Relaxed structures from a DFT study of one Sb atom on free-standing monolayer 1H-MoS2 with three empty S columns about one ring

They can include metastable forms and reference structures, such as a clean host or a free molecule. Learned potentials proposed many of the starting structures, and made any amorphous part.

A slab (Mo27S48Sb, net moment 1 μB), relaxed in r2SCAN+rVV10:
76
Lattice="14.2758 8.2421 0 -14.2758 8.2421 0 0 0 17" pbc="T T F"
S 0.022 3.456 6.649
S -4.751 11.899 6.645
S -1.548 11.941 6.638
S -3.131 3.545 6.724
S 3.156 3.591 6.66
S 6.35 3.668 6.67
S -1.586 6.331 6.684
S -8.054 6.444 6.739
S -4.792 6.371 6.704
S 1.597 6.389 6.665
S 4.781 6.431 6.677
S 8.001 6.456 6.686
S -6.391 9.138 6.68
S -3.179 9.124 6.664
S 0.007 9.149 6.67
S -9.66 9.171 6.696
S 3.164 9.203 6.692
S 6.357 9.204 6.713
S 9.641 9.181 6.724
S 7.902 11.916 6.729
S 1.501 12.026 6.705
S 4.656 11.993 6.747
S -2.985 14.735 6.658
S -11.427 6.598 6.761
Mo 0.296 1.712 8.229
Mo 3.046 1.82 8.244
Mo -1.545 4.47 8.239
Mo 1.594 4.522 8.201
Mo 4.765 4.58 8.219
Mo -3.178 7.287 8.23
Mo 0.003 7.295 8.216
Mo 3.175 7.338 8.227
Mo 6.377 7.348 8.238
Mo 9.639 7.347 8.237
Mo -7.973 10.083 8.234
Mo -4.77 10.063 8.212
Mo -1.587 10.062 8.207
Mo 1.555 10.111 8.238
Mo -6.315 12.834 8.212
Mo -3.138 12.823 8.181
Mo -0.108 12.948 8.225
Mo -1.298 15.311 8.201
Mo -3.021 1.746 8.266
Mo -4.749 4.543 8.263
Mo -6.395 7.323 8.254
Mo -9.685 7.391 8.29
Mo 4.731 10.119 8.265
Mo 7.967 10.08 8.268
Mo 3.029 12.942 8.299
Mo 6.284 12.854 8.28
Mo -12.867 7.627 8.357
S 0.084 3.485 9.781
S -3.1 3.556 9.792
S 3.153 3.628 9.773
S -6.358 3.669 9.817
S 6.36 3.682 9.768
S -1.572 6.345 9.77
S -4.772 6.393 9.796
S 1.592 6.375 9.762
S 4.772 6.417 9.777
S 8.005 6.429 9.771
S -8.025 6.458 9.813
S -3.174 9.143 9.765
S -0.014 9.142 9.768
S 9.655 9.148 9.799
S -9.635 9.214 9.804
S -6.371 9.17 9.784
S 3.142 9.179 9.795
S 6.353 9.177 9.804
S -4.729 11.909 9.753
S -1.581 11.935 9.764
S 1.456 12.002 9.796
S 4.667 11.969 9.82
S -2.959 14.641 9.764
S -11.373 6.595 9.888
Sb 13.709 8.512 10.362

A slab (Mo27S48Sb, net moment 1 μB), relaxed in r2SCAN+rVV10:
76
Lattice="14.2758 8.2421 0 -14.2758 8.2421 0 0 0 17" pbc="T T F"
S -7.933 6.436 6.643
S 11.27 6.55 6.647
S -9.571 9.189 6.635
S -3.115 3.548 6.694
S 3.108 3.544 6.702
S -6.354 3.681 6.668
S 6.347 3.689 6.668
S -1.557 6.303 6.736
S 1.559 6.294 6.744
S -4.722 6.396 6.678
S 4.721 6.396 6.69
S 7.942 6.446 6.663
S -11.272 6.548 6.656
S 0.002 9.143 6.725
S -6.315 9.185 6.662
S -3.125 9.164 6.7
S 3.124 9.161 6.71
S 6.314 9.182 6.674
S 9.586 9.195 6.658
S -4.693 11.961 6.681
S -1.508 12.015 6.72
S 1.503 12.016 6.719
S 4.682 11.959 6.683
S -0.003 3.305 6.758
Mo 4.74 4.549 8.236
Mo -7.96 4.614 8.209
Mo -4.748 4.554 8.231
Mo 7.954 4.613 8.214
Mo -6.332 7.338 8.21
Mo 6.331 7.338 8.224
Mo -9.54 7.37 8.179
Mo 9.56 7.377 8.199
Mo -12.616 7.72 8.201
Mo 12.645 7.659 8.228
Mo -11.163 9.932 8.223
Mo 11.175 9.985 8.242
Mo -7.924 10.094 8.205
Mo -4.725 10.104 8.227
Mo 4.721 10.106 8.235
Mo 7.925 10.094 8.216
Mo -3.101 12.927 8.235
Mo 3.091 12.931 8.234
Mo -1.561 4.417 8.287
Mo 1.551 4.41 8.297
Mo -3.147 7.3 8.251
Mo -0.001 7.273 8.276
Mo 3.144 7.295 8.262
Mo -1.562 10.115 8.259
Mo 1.56 10.118 8.264
Mo -0.005 13.01 8.259
Mo -0.173 1.546 8.354
S -3.164 3.548 9.801
S 3.15 3.518 9.793
S -6.371 3.682 9.765
S 6.363 3.675 9.766
S -1.583 6.322 9.81
S 1.575 6.315 9.817
S -4.758 6.397 9.781
S 4.753 6.39 9.792
S 7.957 6.449 9.76
S -7.953 6.45 9.751
S -11.204 6.615 9.762
S 11.214 6.588 9.779
S -9.549 9.163 9.762
S -6.334 9.179 9.762
S -3.153 9.17 9.793
S -0.001 9.159 9.813
S 3.149 9.171 9.8
S 6.33 9.181 9.774
S 9.555 9.174 9.771
S -4.711 11.966 9.767
S -1.531 12.037 9.787
S 1.522 12.045 9.794
S 4.703 11.976 9.768
S -0.028 3.354 9.886
Sb 0.047 15.887 10.365

A slab (Mo27S48Sb, net moment 1 μB), relaxed in r2SCAN+rVV10:
76
Lattice="14.2758 8.2421 0 -14.2758 8.2421 0 0 0 17" pbc="T T F"
S 0.112 3.619 6.847
S 6.285 3.639 6.91
S 3.168 3.735 6.853
S -1.573 6.386 6.95
S 7.923 6.406 6.942
S 1.591 6.52 6.889
S 4.772 6.458 6.897
S -6.411 9.113 6.937
S -9.692 9.174 6.936
S 3.21 9.211 6.92
S 6.398 9.195 6.936
S -4.9 11.81 6.87
S 1.701 11.946 6.873
S 4.809 11.944 6.94
S -3.087 3.554 6.981
S -6.293 3.679 6.963
S -8.015 6.44 6.971
S -4.742 6.405 6.958
S -3.131 9.204 6.958
S 9.629 9.159 6.983
S -0.024 9.252 6.952
S -3.216 14.603 6.962
S 2.935 14.746 7.01
S -1.512 12.199 7.051
Mo 0.624 1.97 8.398
Mo 1.634 4.689 8.433
Mo 3.034 2.032 8.463
Mo -1.518 4.511 8.488
Mo -7.909 4.597 8.508
Mo -4.69 4.565 8.507
Mo 4.755 4.63 8.459
Mo -6.38 7.309 8.501
Mo -3.15 7.339 8.499
Mo 6.342 7.347 8.476
Mo 9.485 7.329 8.523
Mo -9.645 7.374 8.521
Mo 0.006 7.378 8.477
Mo 3.194 7.378 8.462
Mo -4.811 10.033 8.485
Mo -8.016 10.061 8.48
Mo 1.625 10.102 8.491
Mo 4.802 10.107 8.49
Mo 7.991 10.081 8.504
Mo -1.569 10.199 8.506
Mo -3.47 12.721 8.499
Mo -6.421 12.767 8.48
Mo 3.23 12.836 8.524
Mo 0.378 12.861 8.54
Mo 11.184 10.013 8.562
Mo -1.579 14.431 8.625
Mo 1.363 15.232 8.651
Sb 13.378 8.509 9.658
S 0.176 3.581 10.006
S 6.267 3.644 10.031
S 3.151 3.752 10.05
S -7.996 6.442 10.049
S -4.741 6.413 10.049
S -1.548 6.384 10.028
S 4.758 6.446 10.029
S 7.872 6.388 10.038
S 1.601 6.486 10.024
S -6.417 9.129 10.04
S -9.692 9.212 10.036
S -3.147 9.207 10.039
S -0.008 9.229 10.033
S 3.21 9.179 10.039
S 6.383 9.174 10.043
S -1.507 12.261 10.018
S -3.073 3.599 10.06
S -6.293 3.678 10.054
S 9.593 9.156 10.082
S -4.925 11.793 10.097
S 4.824 11.913 10.071
S -3.386 14.497 10.139
S 3.032 14.678 10.13
S 1.722 11.892 10.153

A slab (Mo27S48Sb, net moment 1 μB), relaxed in r2SCAN+rVV10:
76
Lattice="14.2758 8.2421 0 -14.2758 8.2421 0 0 0 17" pbc="T T F"
S 1.723 11.892 6.847
S -3.073 3.599 6.94
S -6.293 3.678 6.946
S 9.593 9.155 6.919
S -4.925 11.793 6.903
S 4.824 11.913 6.929
S -3.386 14.497 6.863
S 3.032 14.678 6.87
S 0.176 3.581 6.995
S 6.267 3.644 6.97
S 3.151 3.753 6.951
S -7.996 6.442 6.951
S -4.741 6.413 6.951
S -1.548 6.384 6.972
S 4.758 6.446 6.971
S 7.873 6.388 6.962
S 1.6 6.486 6.976
S -6.417 9.129 6.961
S -9.692 9.212 6.965
S -3.147 9.207 6.962
S -0.008 9.229 6.967
S 3.21 9.179 6.961
S 6.383 9.174 6.957
S -1.507 12.261 6.981
Sb 13.378 8.509 7.343
Mo 1.363 15.231 8.349
Mo 11.183 10.013 8.44
Mo -1.579 14.43 8.375
Mo 3.034 2.032 8.537
Mo -1.518 4.511 8.512
Mo -7.909 4.597 8.492
Mo -4.69 4.565 8.494
Mo 4.755 4.63 8.542
Mo -6.38 7.309 8.499
Mo -3.15 7.339 8.501
Mo 6.342 7.347 8.524
Mo 9.484 7.329 8.478
Mo -9.645 7.374 8.479
Mo 0.006 7.378 8.523
Mo 3.194 7.379 8.537
Mo -4.811 10.033 8.515
Mo -8.016 10.061 8.521
Mo 1.625 10.102 8.508
Mo 4.802 10.107 8.509
Mo 7.991 10.081 8.496
Mo -1.57 10.199 8.493
Mo -3.47 12.721 8.501
Mo -6.421 12.767 8.52
Mo 3.23 12.836 8.475
Mo 0.378 12.861 8.46
Mo 0.624 1.97 8.602
Mo 1.634 4.689 8.567
S -1.512 12.2 9.949
S -3.087 3.555 10.019
S -6.293 3.679 10.038
S -8.015 6.44 10.029
S -4.742 6.405 10.042
S -3.131 9.204 10.042
S 9.629 9.159 10.017
S -0.024 9.252 10.048
S -3.216 14.603 10.039
S 2.935 14.746 9.99
S 6.285 3.639 10.09
S 3.168 3.735 10.147
S -1.573 6.386 10.05
S 7.922 6.406 10.058
S 1.591 6.521 10.111
S 4.772 6.458 10.103
S -6.411 9.113 10.063
S -9.692 9.174 10.064
S 3.21 9.211 10.079
S 6.398 9.195 10.064
S -4.9 11.81 10.13
S 1.701 11.945 10.127
S 4.809 11.943 10.06
S 0.112 3.619 10.153
